Relaxed structures from a DFT study of interstitial N in a stack of amorphous HfO2 between TaN(001) electrodes with 4.8 more O per nm²

They can include metastable forms and reference structures, such as a clean host or a free molecule. Learned potentials proposed many of the starting structures, and made any amorphous part.

A periodic cell (Hf57N66O126Ta65), relaxed in r2SCAN:
314
Lattice="11.2093 0 0 0 11.2093 0 -0.2153 0.2225 28.7962" pbc="T T T"
Ta 10.76 0.111 0.009
Ta 3.631 1.111 0.04
Ta 7.128 6.253 0.036
N 5.818 1.299 0.052
Ta 7.876 1.877 0.065
Ta 1.039 2.736 0.113
Ta 5.505 3.562 0.067
Ta 9.707 4.248 0.118
Ta 1.958 9.719 0.08
N 4.132 10.139 0.12
N 8.34 10.778 0.085
N 3.254 3.204 0.17
N 0.588 4.845 0.227
N 5.034 5.698 0.159
N 9.273 6.52 0.23
N 6.8 8.331 0.188
N 11.037 9.198 0.169
N 2.326 7.594 0.252
N 2.846 5.388 1.545
Ta 7.584 3.864 2.048
N 0.207 7.01 2.015
N 8.947 8.699 1.964
N 6.193 10.371 2.035
Ta 1.612 0.49 2.08
N 3.707 1.239 2.132
Ta 10.248 2.332 2.079
N 4.553 7.958 2.1
N 8.107 1.695 2.237
N 7.049 6.053 2.24
Ta 8.329 10.718 2.245
N 10.58 0.067 2.327
Ta 5.898 1.305 2.31
Ta 3.173 3.432 2.298
N 5.394 3.542 2.289
Ta 6.791 8.307 2.341
N 1.999 9.474 2.282
Ta 4.042 10.208 2.261
N 1.147 2.731 2.387
N 9.784 4.467 2.372
Ta 0.849 4.976 2.358
Ta 4.836 5.721 2.374
Ta 9.221 6.605 2.39
Ta 2.418 7.3 2.367
Ta 11.09 9.115 2.357
N 1.573 0.593 4.296
Ta 3.712 0.852 4.253
N 10.078 2.17 4.27
N 7.483 3.927 4.302
Ta 0.274 7.038 4.317
Ta 4.553 7.757 4.331
Ta 8.791 8.624 4.321
Ta 7.885 1.719 4.388
Ta 7.276 6.173 4.41
Ta 6.335 10.574 4.359
N 8.559 10.817 4.398
N 3.158 3.049 4.504
Ta 5.226 3.687 4.477
Ta 2.854 5.318 4.51
N 10.901 9.119 4.536
Ta 1.841 9.664 4.464
N 4.127 9.95 4.533
Ta 10.677 0.109 4.626
N 5.712 1.529 4.555
Ta 1.028 2.661 4.636
Ta 9.698 4.338 4.595
N 0.654 4.868 4.577
N 2.405 7.544 4.623
N 6.635 8.356 4.623
N 5.084 5.77 4.668
N 9.417 6.527 4.699
N 3.556 0.958 6.477
Ta 7.769 3.971 6.53
N 8.847 8.733 6.522
N 6.297 10.564 6.533
Ta 1.436 0.676 6.595
N 7.908 1.761 6.565
Ta 10.128 2.367 6.575
N 5.579 3.615 6.606
N 7.181 6.139 6.636
N 4.526 7.882 6.602
N 1.999 9.725 6.635
Ta 8.476 10.788 6.59
Ta 3.362 3.134 6.72
Ta 0.554 4.76 6.726
N 2.748 5.317 6.738
N 0.246 7.05 6.657
Ta 11.028 9.305 6.692
Ta 5.656 1.464 6.763
Ta 4.174 10.069 6.814
N 1.118 2.768 6.94
N 9.747 4.534 6.864
Ta 4.969 5.697 6.918
Ta 9.337 6.758 6.93
Ta 2.365 7.531 6.867
Ta 6.656 8.35 6.862
N 10.517 0.235 6.959
N 1.614 0.522 8.74
Ta 8.054 1.98 8.731
N 10.185 2.331 8.721
N 7.523 3.96 8.73
N 8.456 10.884 8.73
Ta 3.809 0.887 8.801
N 3.087 3.063 8.839
N 0.616 5.112 8.815
Ta 6.354 10.329 8.771
N 5.968 1.4 8.94
Ta 5.274 3.595 8.857
Ta 6.964 5.956 8.854
N 9.044 6.082 8.899
Ta 4.73 7.874 8.903
N 11.072 9.339 8.943
Ta 2.069 9.534 8.9
Ta 2.794 5.333 8.957
Ta 0.519 7.329 8.961
N 9.628 7.346 8.989
N 2.669 7.428 9.057
N 6.885 8.206 9.139
N 4.217 9.951 9.054
Ta 10.494 11.259 9.133
N 4.847 5.703 9.228
Ta 1.067 2.472 9.431
Ta 9.888 4.27 9.468
Ta 8.665 8.925 9.802
O -0.048 1.06 10.65
O 7.994 2.071 10.724
O 0.101 3.719 10.811
O 6.323 10.515 10.782
O 4.092 0.715 10.893
O 5.132 3.391 10.852
O 6.969 5.838 10.862
O 2.262 9.62 10.936
O 2.815 5.091 10.982
O 0.698 7.166 11.023
O 4.673 7.888 11.037
O 9.465 10.35 10.975
O 2.016 2.227 11.147
O 9.12 4.544 11.238
Hf 6.072 1.316 11.3
O 8.547 8.029 11.547
Hf 5.087 5.946 11.552
Hf 4.287 9.909 11.564
Hf 0.877 5.299 11.996
Hf 3.48 3.099 12.303
Hf 8.352 6.111 12.449
Hf 0.818 1.05 12.485
Hf 8.749 2.787 12.539
Hf 1.368 8.598 12.52
O 0.311 10.355 12.676
O 7.49 1.232 12.897
Hf 9.406 9.613 12.851
O 5.154 2.245 13.035
O 6.381 6.75 13.024
O 5.334 10.792 13.04
O 7.492 4.303 13.102
O 4.365 4.88 13.12
O 10.596 8.114 13.241
O 10.496 2.013 13.304
O 1.884 4.101 13.287
O 10.435 5.564 13.263
O 3.224 9.191 13.278
O 2.572 1.415 13.432
O 1.696 6.64 13.399
O 7.743 9.011 14.135
Hf 5.965 0.914 14.254
O 9.426 10.894 14.419
O 8.59 2.78 14.729
Hf 3.038 5.266 14.651
O 8.334 6.302 14.737
O 4.272 7.014 14.709
Hf -0.091 6.841 14.812
Hf 6.334 7.606 14.809
O 1.264 8.654 14.882
Hf 7.359 4.348 15.113
O 0.665 0.496 15.17
O 3.345 3.251 15.231
Hf 2.535 1.255 15.439
Hf 9.968 1.474 15.402
Hf 3.323 8.637 15.358
O 4.459 0.713 15.626
O 5.233 9.289 15.705
O 7.092 0.242 15.802
O 1.626 6.225 15.88
O 10.062 8.402 15.852
Hf 8.353 9.844 15.923
O 6.119 3.092 16.039
O 6.291 5.962 16.129
O -0.07 2.895 16.24
Hf 0.409 9.877 16.21
O 2.541 10.372 16.523
O 10.501 5.768 16.609
O 7.412 8.157 16.667
O 3.753 5.205 16.805
O 9.9 10.898 16.824
O 8.395 4.413 16.93
Hf 8.624 6.537 16.888
Hf 4.295 3.272 17.055
Hf 5.51 10.823 17.112
O 2.648 2.03 17.309
O 3.524 7.734 17.273
O 8.96 1.886 17.458
Hf 10.405 3.953 17.643
O 5.396 1.623 17.901
Hf 2.126 6.294 17.874
Hf 5.261 6.462 17.895
O 0.873 8.886 17.919
O 7.254 10.261 17.95
Hf 7.227 2.802 18.1
O 0.782 0.486 18.208
O 1.244 4.392 18.415
O 9.475 7.63 18.36
O 5.721 4.329 18.464
Hf 10.021 0.509 18.725
O 7.361 6.356 18.663
Hf 2.317 10.305 18.762
O 4.467 10.636 18.848
Hf 1.674 2.329 19.047
O 10.846 2.491 19.134
O 5.645 8.134 19.115
Hf 7.688 8.57 19.076
O 3.741 5.979 19.204
O 3.633 3.128 19.276
O 8.487 3.733 19.399
O 0.989 6.817 19.537
O 9.388 9.9 19.458
Hf 10.878 8.426 19.621
O 6.803 1.636 19.808
Hf 4.706 1.356 19.88
O 2.679 0.826 20.014
O 2.959 8.994 20.175
O 0.766 10.076 20.157
O 10.321 5.038 20.337
O 9.181 1.204 20.438
Hf 4.557 4.553 20.407
Hf 8.236 5.471 20.416
O 8.564 7.454 20.726
Hf 4.866 9.087 20.816
Hf 10.017 2.97 20.999
O 7.069 9.487 20.97
Hf 1.112 5.413 21.051
O 1.016 3.2 21.234
Hf 7.502 0.382 21.295
O 6.374 4.979 21.265
O 5.326 11.303 21.388
O 4.917 2.776 21.505
O 3.092 5.021 21.675
O 4.819 7.402 21.825
O 10.904 8.443 21.762
Hf 1.726 9.508 21.897
O 8.595 4.178 22.133
O 1.921 7.236 22.131
Hf 8.652 8.621 22.395
O 3.632 9.904 22.431
O 8.964 10.633 22.416
O 0.913 11.251 22.639
O 7.246 1.703 22.72
O 10.411 1.93 22.665
Hf 6.352 3.534 22.845
O 0.152 5.361 22.772
Hf 3.739 6.423 23.157
O 9.367 6.879 23.174
Hf 4.465 0.284 23.344
Hf 1.089 2.344 23.284
Hf 0.318 7.367 23.521
Hf 10.411 11.109 23.724
O 2.858 1.392 23.932
O 4.84 4.727 23.873
Hf 9.451 4.896 23.864
O 7.423 8.41 24.01
O 6.263 10.833 24.008
O 1.495 9.018 24.056
O 10.056 9.059 24.218
O 5.315 2.134 24.334
O 2.137 3.797 24.314
O 4.565 7.927 24.528
O 7.599 3.474 24.556
O 10.783 3.546 24.638
O 2.16 6.597 24.616
O 9.078 0.999 24.8
O 0.511 1.133 24.979
Hf 7.137 1.325 25.034
O 8.087 5.828 24.995
O 3.788 10.42 25.027
O 10.694 6.255 25.094
Hf 8.948 7.649 25.333
Hf 6.073 9.268 25.306
Hf 3.928 3.395 25.354
Hf 2.873 8.407 25.519
Hf 0.997 4.879 25.675
Hf 2.265 0.369 25.766
Hf 10.084 2.241 26.286
Hf 7.381 4.489 26.402
O 7.829 8.943 26.524
O 6.342 11.161 26.508
O 2.878 4.695 26.573
O 3.394 1.696 26.673
O 7.838 2.231 26.775
O 5.402 3.787 26.753
O 9.421 4.322 26.816
O 1.926 9.835 26.799
O 10.345 0.322 26.94
O 0.663 3.183 26.892
O 6.813 6.397 26.967
O 1.035 6.481 27.084
O 3.523 7.205 27.067
O 10.027 7.989 27.06
O 5.061 9.094 27.073
Ta 2.625 5.807 28.267
Ta 6.001 10.562 28.336
Ta 8.713 8.899 28.393
N 1.371 0.887 28.562
N 9.837 2.364 28.63
N 7.364 4.301 28.62
Ta -0.038 7.248 28.593
Ta 4.358 8.08 28.687

A periodic cell (Hf57N66O126Ta65), relaxed in r2SCAN:
314
Lattice="11.2093 0 0 0 11.2093 0 -0.2153 0.2225 28.7962" pbc="T T T"
Ta 10.726 0.096 0.006
N 5.825 1.307 0.044
Ta 5.471 3.525 0.048
Ta 7.046 6.233 0.022
Ta 3.682 1.09 0.06
Ta 7.885 1.908 0.076
Ta 1.043 2.737 0.1
Ta 9.694 4.319 0.129
N 4.996 5.689 0.131
Ta 1.918 9.739 0.082
N 4.1 10.105 0.095
N 8.379 10.75 0.08
N 3.252 3.191 0.165
N 0.605 4.89 0.241
N 9.265 6.587 0.204
N 6.818 8.326 0.186
N 10.988 9.176 0.178
N 2.29 7.587 0.261
N 2.841 5.378 1.534
N 6.209 10.383 1.919
Ta 1.515 0.455 2.068
Ta 10.226 2.371 2.068
Ta 7.668 3.976 2.055
N 0.189 7.033 2.149
N 4.548 7.936 2.07
N 3.616 1.174 2.168
N 5.471 3.55 2.241
N 6.979 6.092 2.215
N 8.935 8.706 2.163
Ta 8.257 10.836 2.225
N 10.481 0.143 2.279
Ta 5.844 1.319 2.312
N 8.046 1.8 2.336
N 1.162 2.714 2.332
Ta 3.224 3.397 2.305
Ta 9.181 6.459 2.308
Ta 6.762 8.299 2.349
Ta 11.149 9.253 2.333
N 2.088 9.501 2.3
Ta 4.138 10.195 2.252
N 9.892 4.447 2.418
Ta 0.899 4.947 2.365
Ta 4.803 5.701 2.358
Ta 2.411 7.304 2.37
N 1.655 0.544 4.29
Ta 3.814 1.017 4.307
N 10.18 2.254 4.334
Ta 4.568 7.785 4.312
Ta 6.277 10.547 4.269
Ta 5.314 3.509 4.421
N 7.545 3.985 4.371
Ta 7.218 6.26 4.382
Ta 0.398 7.124 4.426
Ta 8.668 8.594 4.405
N 10.79 9.132 4.432
N 8.499 10.806 4.365
Ta 10.673 0.111 4.493
Ta 2.849 5.311 4.477
N 9.46 6.597 4.49
Ta 1.857 9.58 4.5
N 4.091 10.008 4.521
N 5.975 1.458 4.592
Ta 8.136 1.795 4.598
Ta 1.038 2.648 4.56
N 3.156 3.123 4.597
Ta 9.724 4.425 4.612
N 0.685 4.9 4.566
N 2.513 7.498 4.648
N 6.554 8.392 4.613
N 5.062 5.699 4.65
N 3.551 0.933 6.518
N 6.364 10.551 6.487
Ta 8.518 10.877 6.543
Ta 1.384 0.61 6.556
N 5.566 3.608 6.629
Ta 7.768 4.036 6.606
N 7.15 6.164 6.645
N 4.512 7.878 6.605
N 8.854 8.679 6.566
Ta 11.04 9.228 6.568
Ta 10.11 2.403 6.684
Ta 0.463 4.739 6.697
N 2.765 5.287 6.732
Ta 9.342 6.455 6.679
N 0.228 6.997 6.689
N 2.045 9.705 6.666
N 10.546 0.17 6.793
Ta 5.695 1.424 6.817
N 7.918 1.845 6.778
N 1.112 2.723 6.8
Ta 3.361 3.102 6.81
Ta 6.666 8.375 6.81
Ta 4.25 10.084 6.805
Ta 4.997 5.711 6.932
Ta 2.339 7.529 6.877
N 9.655 4.457 7.519
N 1.52 0.491 8.743
N 10.213 1.965 8.728
N 8.438 10.834 8.686
Ta 3.742 0.949 8.831
N 7.332 3.998 8.771
N 10.964 9.195 8.781
Ta 6.289 10.356 8.781
Ta 8.113 1.943 8.913
N 2.966 2.977 8.942
Ta 5.196 3.517 8.913
N 0.766 4.984 8.86
Ta 7.057 6.259 8.88
N 9.282 6.8 8.883
Ta 4.628 7.799 8.898
Ta 2.022 9.505 8.872
N 5.952 1.391 9.001
Ta 2.861 5.136 9.001
Ta 0.502 7.253 8.954
N 2.602 7.324 9.037
N 6.835 8.341 9.038
N 4.132 9.95 9.02
N 4.963 5.651 9.241
Ta 10.454 11.134 9.245
Ta 10.041 4.849 9.495
Ta 0.965 2.35 9.564
Ta 8.783 8.691 9.61
N 8.371 3.737 9.776
O -0.032 0.878 10.759
O 8.057 1.503 10.843
O 10.937 3.577 10.847
O 9.598 10.169 10.818
O 6.191 10.479 10.797
O 3.987 0.737 10.899
O 5.157 3.38 10.9
O 7.152 5.951 10.858
O 2.231 9.611 10.943
O 2.676 4.937 10.975
O 0.78 7.206 11.016
O 4.667 7.857 11.042
O 9.882 5.735 11.247
O 1.843 2.224 11.264
Hf 5.984 1.271 11.395
O 8.419 8.164 11.426
Hf 5.262 5.952 11.545
Hf 4.26 9.917 11.568
Hf 0.696 5.305 12.045
Hf 3.393 3.166 12.28
Hf 8.805 2.708 12.393
Hf 1.392 8.534 12.507
Hf 0.817 0.896 12.616
Hf 8.565 6.377 12.579
O 0.212 10.179 12.725
Hf 9.365 9.577 12.777
O 7.848 4.407 12.925
O 7.383 1.487 13.041
O 5.296 10.979 13.007
O 5.038 2.348 13.067
O 4.333 4.943 13.069
O 6.432 6.708 13.074
O 10.296 7.874 13.192
O 10.484 1.934 13.27
O 1.843 4.101 13.304
O 3.226 9.185 13.276
O 1.647 6.625 13.387
O 2.562 1.395 13.472
O 10.556 5.344 13.618
O 7.724 8.952 14.098
Hf 5.854 1.099 14.344
O 9.337 10.896 14.331
Hf 3.01 5.264 14.614
O 8.677 2.84 14.694
O 4.252 7.021 14.711
O 8.385 6.309 14.797
Hf 6.289 7.598 14.836
O 1.21 8.638 14.829
Hf -0.106 6.796 14.89
O 0.63 0.445 15.039
Hf 7.437 4.356 14.977
O 3.299 3.264 15.23
Hf 9.948 1.462 15.349
Hf 3.282 8.626 15.373
Hf 2.457 1.277 15.473
O 4.382 0.728 15.685
O 5.193 9.293 15.696
O 7.048 0.232 15.755
O 6.106 3.083 15.857
O 1.64 6.24 15.891
O 10.039 8.431 15.852
Hf 8.329 9.844 15.867
O 6.304 5.952 16.116
O -0.021 2.824 16.218
Hf 0.373 9.855 16.187
O 2.483 10.367 16.493
O 10.499 5.771 16.691
O 7.392 8.163 16.665
O 3.763 5.204 16.799
O 9.881 10.923 16.759
O 8.37 4.394 16.873
Hf 8.584 6.513 16.912
Hf 4.316 3.27 17.005
Hf 5.512 10.815 17.101
O 2.669 2.046 17.331
O 3.51 7.74 17.276
O 8.972 1.91 17.427
Hf 10.4 3.905 17.595
O 5.437 1.644 17.864
Hf 2.131 6.267 17.88
Hf 5.261 6.457 17.88
O 0.85 8.891 17.901
O 7.264 10.284 17.932
Hf 7.237 2.83 18.082
O 0.774 0.494 18.171
O 5.737 4.32 18.407
O 1.24 4.381 18.398
O 9.453 7.627 18.365
Hf 10.013 0.516 18.691
O 7.338 6.354 18.669
Hf 2.303 10.315 18.746
O 4.45 10.668 18.818
Hf 1.68 2.345 19.056
O 10.848 2.493 19.12
O 5.639 8.158 19.096
Hf 7.681 8.589 19.063
O 3.757 5.977 19.2
O 3.651 3.137 19.272
O 8.508 3.759 19.367
O 9.395 9.909 19.424
O 0.995 6.82 19.529
Hf 10.876 8.426 19.602
O 6.804 1.674 19.804
Hf 4.712 1.369 19.856
O 2.676 0.833 20.007
O 0.761 10.086 20.137
O 2.962 9.015 20.162
O 9.182 1.212 20.41
Hf 4.558 4.554 20.41
O 10.324 5.054 20.365
Hf 8.245 5.483 20.419
O 8.54 7.467 20.723
Hf 4.867 9.095 20.81
Hf 10.023 2.979 20.985
O 7.07 9.51 20.953
Hf 1.114 5.425 21.055
O 1.023 3.209 21.217
O 6.379 4.979 21.249
Hf 7.5 0.403 21.283
O 5.322 11.318 21.37
O 4.913 2.779 21.507
O 3.101 5.029 21.672
O 10.902 8.45 21.741
O 4.824 7.416 21.822
Hf 1.724 9.527 21.882
O 8.593 4.18 22.125
O 1.923 7.241 22.115
Hf 8.656 8.638 22.385
O 3.63 9.918 22.423
O 8.967 10.651 22.399
O 0.922 11.271 22.628
O 7.25 1.711 22.715
O 10.415 1.944 22.652
Hf 6.354 3.538 22.841
O 0.165 5.363 22.78
Hf 3.748 6.434 23.16
O 9.371 6.888 23.156
Hf 4.451 0.299 23.34
Hf 1.093 2.362 23.285
Hf 0.324 7.378 23.501
Hf 10.41 11.134 23.712
O 4.843 4.739 23.866
Hf 9.444 4.906 23.858
O 2.866 1.432 23.95
O 7.439 8.428 24.006
O 1.492 9.028 24.028
O 6.244 10.843 23.999
O 10.063 9.077 24.197
O 5.323 2.147 24.329
O 2.136 3.822 24.303
O 4.566 7.952 24.523
O 7.605 3.495 24.55
O 10.777 3.563 24.637
O 2.164 6.616 24.607
O 9.076 1.017 24.792
O 0.511 1.156 24.965
Hf 7.134 1.332 25.042
O 8.094 5.851 24.996
O 3.759 10.443 25.027
O 10.698 6.273 25.082
Hf 3.918 3.387 25.346
Hf 8.976 7.661 25.319
Hf 6.083 9.278 25.296
Hf 2.863 8.44 25.504
Hf 0.999 4.901 25.659
Hf 2.247 0.393 25.797
Hf 10.071 2.27 26.288
Hf 7.373 4.507 26.397
O 7.857 8.941 26.526
O 6.373 11.163 26.499
O 2.88 4.712 26.567
O 3.404 1.712 26.68
O 5.391 3.778 26.748
O 7.834 2.248 26.776
O 9.401 4.345 26.82
O 1.893 9.845 26.786
O 10.353 0.358 26.928
O 0.657 3.216 26.889
O 6.765 6.401 26.946
O 10.063 7.999 27.043
O 1.038 6.493 27.07
O 3.503 7.259 27.069
O 5.095 9.111 27.063
Ta 2.638 5.818 28.259
Ta 6 10.553 28.341
Ta 8.709 8.899 28.369
N 1.382 0.915 28.56
N 9.835 2.394 28.639
N 7.324 4.311 28.62
Ta -0.018 7.248 28.575
Ta 4.351 8.126 28.685

A periodic cell (Hf57N65O126Ta65), relaxed in r2SCAN:
313
Lattice="11.2093 0 0 0 11.2093 0 -0.2153 0.2225 28.7962" pbc="T T T"
Ta 10.717 0.129 0.025
N 5.824 1.317 0.041
Ta 7.039 6.268 0.013
Ta 3.69 1.113 0.083
Ta 7.878 1.917 0.084
Ta 1.035 2.75 0.116
Ta 5.478 3.533 0.058
Ta 9.694 4.327 0.127
N 4.997 5.705 0.138
Ta 1.914 9.752 0.097
N 4.108 10.124 0.122
N 8.382 10.78 0.088
N 3.255 3.199 0.185
N 0.601 4.904 0.231
N 9.261 6.601 0.197
N 6.815 8.355 0.192
N 10.986 9.205 0.18
N 2.297 7.61 0.261
N 2.839 5.405 1.536
N 6.242 10.412 1.935
Ta 1.49 0.464 2.113
Ta 10.236 2.381 2.07
Ta 7.663 4.004 2.067
N 0.19 7.066 2.135
N 4.555 7.953 2.067
N 3.593 1.173 2.205
N 6.977 6.118 2.202
N 8.936 8.734 2.164
Ta 8.266 10.872 2.234
N 10.468 0.164 2.335
Ta 5.817 1.347 2.314
N 8.034 1.822 2.34
N 1.16 2.742 2.348
Ta 3.221 3.428 2.315
N 5.46 3.579 2.259
Ta 9.178 6.488 2.306
Ta 11.153 9.293 2.331
N 2.119 9.533 2.29
Ta 4.193 10.198 2.285
N 9.889 4.467 2.407
Ta 0.895 4.981 2.36
Ta 4.798 5.729 2.359
Ta 2.419 7.342 2.369
Ta 6.755 8.318 2.36
N 1.621 0.573 4.342
Ta 3.803 1.067 4.347
N 10.188 2.277 4.315
Ta 4.58 7.852 4.318
Ta 6.282 10.543 4.288
N 7.537 4.025 4.363
Ta 7.222 6.277 4.378
Ta 0.409 7.148 4.407
Ta 8.683 8.615 4.399
N 8.474 10.857 4.411
Ta 5.317 3.501 4.457
N 0.695 4.941 4.526
Ta 2.859 5.354 4.464
N 9.472 6.626 4.471
N 10.812 9.161 4.45
Ta 1.861 9.587 4.478
N 4.087 10.052 4.548
Ta 10.636 0.139 4.579
N 5.982 1.444 4.584
Ta 8.141 1.893 4.604
Ta 1.026 2.707 4.572
N 3.139 3.165 4.583
Ta 9.743 4.451 4.588
N 6.58 8.404 4.646
N 5.06 5.735 4.652
N 2.525 7.519 4.669
N 3.523 0.976 6.529
N 6.335 10.574 6.521
Ta 1.369 0.597 6.616
N 5.604 3.642 6.622
Ta 7.8 4.072 6.621
N 7.164 6.195 6.631
N 4.51 7.913 6.619
N 8.833 8.711 6.566
Ta 10.995 9.323 6.609
Ta 8.534 10.879 6.607
N 7.903 1.851 6.703
Ta 10.109 2.464 6.653
Ta 0.525 4.793 6.658
N 2.777 5.301 6.736
Ta 9.359 6.498 6.677
N 0.248 7.063 6.662
N 2.016 9.688 6.663
Ta 5.671 1.459 6.814
N 1.111 2.739 6.833
Ta 3.385 3.138 6.786
Ta 4.208 10.123 6.84
N 10.516 0.267 6.921
Ta 5.009 5.737 6.943
Ta 2.363 7.521 6.912
Ta 6.641 8.386 6.853
N 9.794 4.524 7.425
N 8.411 10.827 8.725
N 1.553 0.502 8.76
Ta 3.766 0.93 8.829
Ta 8.061 2.022 8.798
N 10.155 2.234 8.792
N 7.57 4.056 8.801
N 9.283 6.798 8.839
N 10.944 9.204 8.847
Ta 6.313 10.32 8.798
N 3.044 3.023 8.883
Ta 5.278 3.606 8.88
N 0.68 4.996 8.888
Ta 7.176 6.16 8.89
Ta 4.607 7.801 8.931
Ta 2.001 9.482 8.891
N 5.95 1.417 8.987
Ta 2.801 5.21 9.023
Ta 0.418 7.18 8.962
N 2.558 7.336 9.11
N 6.846 8.266 9.066
N 4.135 9.941 9.073
Ta 10.416 11.172 9.219
N 4.964 5.69 9.264
Ta 9.834 4.367 9.447
Ta 0.958 2.419 9.526
Ta 8.796 8.686 9.633
O -0.077 0.926 10.735
O 7.971 2.213 10.793
O 6.237 10.51 10.804
O 4.045 0.76 10.922
O 5.131 3.434 10.878
O 11.024 3.491 10.909
O 7.178 5.863 10.88
O 9.538 10.222 10.858
O 2.663 4.932 10.962
O 0.658 7.153 11.014
O 2.208 9.583 10.951
O 9.767 5.46 11.115
O 4.691 7.839 11.064
O 1.917 2.189 11.209
Hf 6.039 1.311 11.296
O 8.491 8.094 11.434
Hf 5.284 5.906 11.548
Hf 4.251 9.894 11.558
Hf 0.668 5.232 11.961
Hf 3.452 3.089 12.28
Hf 8.612 6.269 12.532
Hf 1.342 8.501 12.506
Hf 0.834 0.922 12.556
Hf 8.8 2.57 12.622
O 0.229 10.212 12.722
Hf 9.361 9.587 12.799
O 7.529 1.029 12.852
O 5.224 2.282 13.029
O 7.874 4.31 13.014
O 4.354 4.882 13.053
O 6.49 6.64 13.075
O 5.251 10.811 13.056
O 10.343 7.893 13.192
O 1.855 4.052 13.256
O 3.186 9.133 13.26
O 2.61 1.334 13.423
O 10.549 1.921 13.39
O 1.625 6.576 13.356
O 10.513 5.347 13.527
O 7.728 8.96 14.111
Hf 5.975 0.911 14.25
O 9.446 10.818 14.43
Hf 3.001 5.223 14.568
O 8.486 2.59 14.733
O 4.268 6.979 14.67
O 8.435 6.275 14.806
Hf 6.311 7.573 14.813
O 1.203 8.598 14.826
Hf -0.108 6.764 14.869
Hf 7.431 4.338 15.041
O 0.673 0.462 15.145
O 3.362 3.22 15.172
Hf 3.293 8.579 15.335
Hf 2.555 1.211 15.428
Hf 9.973 1.423 15.479
O 4.478 0.692 15.626
O 5.194 9.248 15.686
O 7.086 0.172 15.782
O 1.643 6.196 15.859
O 10.044 8.362 15.873
Hf 8.36 9.788 15.912
O 6.147 3.088 15.982
O 6.307 5.908 16.089
Hf 0.393 9.839 16.17
O -0.12 2.882 16.285
O 2.531 10.331 16.475
O 7.377 8.117 16.649
O 10.539 5.774 16.749
O 3.755 5.169 16.783
O 9.905 10.855 16.844
O 8.416 4.365 16.859
Hf 8.622 6.516 16.905
Hf 4.327 3.253 16.995
Hf 5.515 10.777 17.091
O 2.668 2.028 17.272
O 3.514 7.695 17.253
O 8.956 1.815 17.489
Hf 10.383 3.945 17.723
O 5.42 1.594 17.87
Hf 2.127 6.241 17.855
Hf 5.26 6.427 17.868
O 0.861 8.888 17.896
O 7.252 10.223 17.947
Hf 7.233 2.775 18.06
O 0.804 0.49 18.153
O 5.734 4.306 18.43
O 1.264 4.361 18.441
O 9.446 7.65 18.377
O 7.356 6.329 18.647
Hf 2.31 10.302 18.732
Hf 10.054 0.46 18.763
O 4.461 10.619 18.827
Hf 1.695 2.312 19.01
O 5.629 8.106 19.113
Hf 7.666 8.556 19.096
O 10.87 2.449 19.158
O 3.655 3.101 19.249
O 3.749 5.952 19.184
O 8.529 3.737 19.327
O 0.997 6.809 19.513
O 9.368 9.883 19.501
Hf 10.889 8.418 19.592
O 6.804 1.658 19.805
Hf 4.716 1.341 19.854
O 2.683 0.813 19.99
O 0.729 10.117 20.117
O 2.927 9.005 20.165
O 10.335 5.02 20.292
O 9.182 1.204 20.443
Hf 4.556 4.524 20.388
Hf 8.23 5.448 20.399
O 8.511 7.418 20.749
Hf 4.846 9.09 20.802
Hf 10.034 2.962 21.005
Hf 1.121 5.409 21.035
O 7.054 9.487 20.97
O 6.372 4.951 21.241
Hf 7.494 0.389 21.292
O 1.018 3.201 21.253
O 5.322 11.301 21.375
O 4.899 2.758 21.507
O 3.104 5.019 21.661
O 10.905 8.443 21.729
O 4.81 7.421 21.829
Hf 1.703 9.543 21.878
O 8.608 4.183 22.113
O 1.92 7.222 22.108
Hf 8.655 8.63 22.382
O 3.61 9.928 22.414
O 8.952 10.646 22.418
O 0.915 11.277 22.626
O 7.241 1.707 22.72
O 10.406 1.939 22.68
O 0.138 5.362 22.745
Hf 6.333 3.528 22.845
Hf 3.732 6.428 23.148
O 9.378 6.898 23.175
Hf 4.441 0.3 23.34
Hf 1.091 2.377 23.295
Hf 0.327 7.367 23.491
Hf 10.404 11.143 23.718
O 4.833 4.733 23.868
Hf 9.443 4.91 23.857
O 2.862 1.446 23.959
O 7.444 8.432 24.011
O 1.493 9.023 24.013
O 6.232 10.844 24.006
O 10.072 9.082 24.197
O 5.316 2.15 24.337
O 2.13 3.837 24.32
O 7.6 3.505 24.546
O 4.562 7.961 24.527
O 10.777 3.572 24.643
O 2.162 6.616 24.607
O 9.072 1.014 24.812
O 0.508 1.156 24.972
Hf 7.13 1.338 25.046
O 8.103 5.86 25.008
O 3.743 10.45 25.022
O 10.708 6.269 25.081
Hf 8.989 7.673 25.321
Hf 6.083 9.275 25.295
Hf 3.916 3.395 25.356
Hf 2.855 8.445 25.5
Hf 0.996 4.906 25.683
Hf 2.244 0.404 25.805
Hf 10.071 2.276 26.294
Hf 7.373 4.516 26.4
O 7.86 8.946 26.53
O 6.382 11.175 26.501
O 2.88 4.722 26.584
O 3.397 1.719 26.698
O 7.829 2.264 26.78
O 5.391 3.787 26.754
O 9.405 4.354 26.821
O 1.898 9.858 26.799
O 10.372 0.372 26.946
O 0.659 3.209 26.899
O 6.747 6.409 26.943
O 10.073 8.018 27.045
O 1.048 6.521 27.073
O 3.513 7.277 27.072
O 5.093 9.141 27.067
Ta 2.643 5.844 28.262
Ta 6.008 10.577 28.339
Ta 8.717 8.912 28.372
N 1.385 0.925 28.609
N 9.826 2.413 28.64
N 7.327 4.334 28.629
Ta -0.015 7.271 28.585
Ta 4.35 8.154 28.687
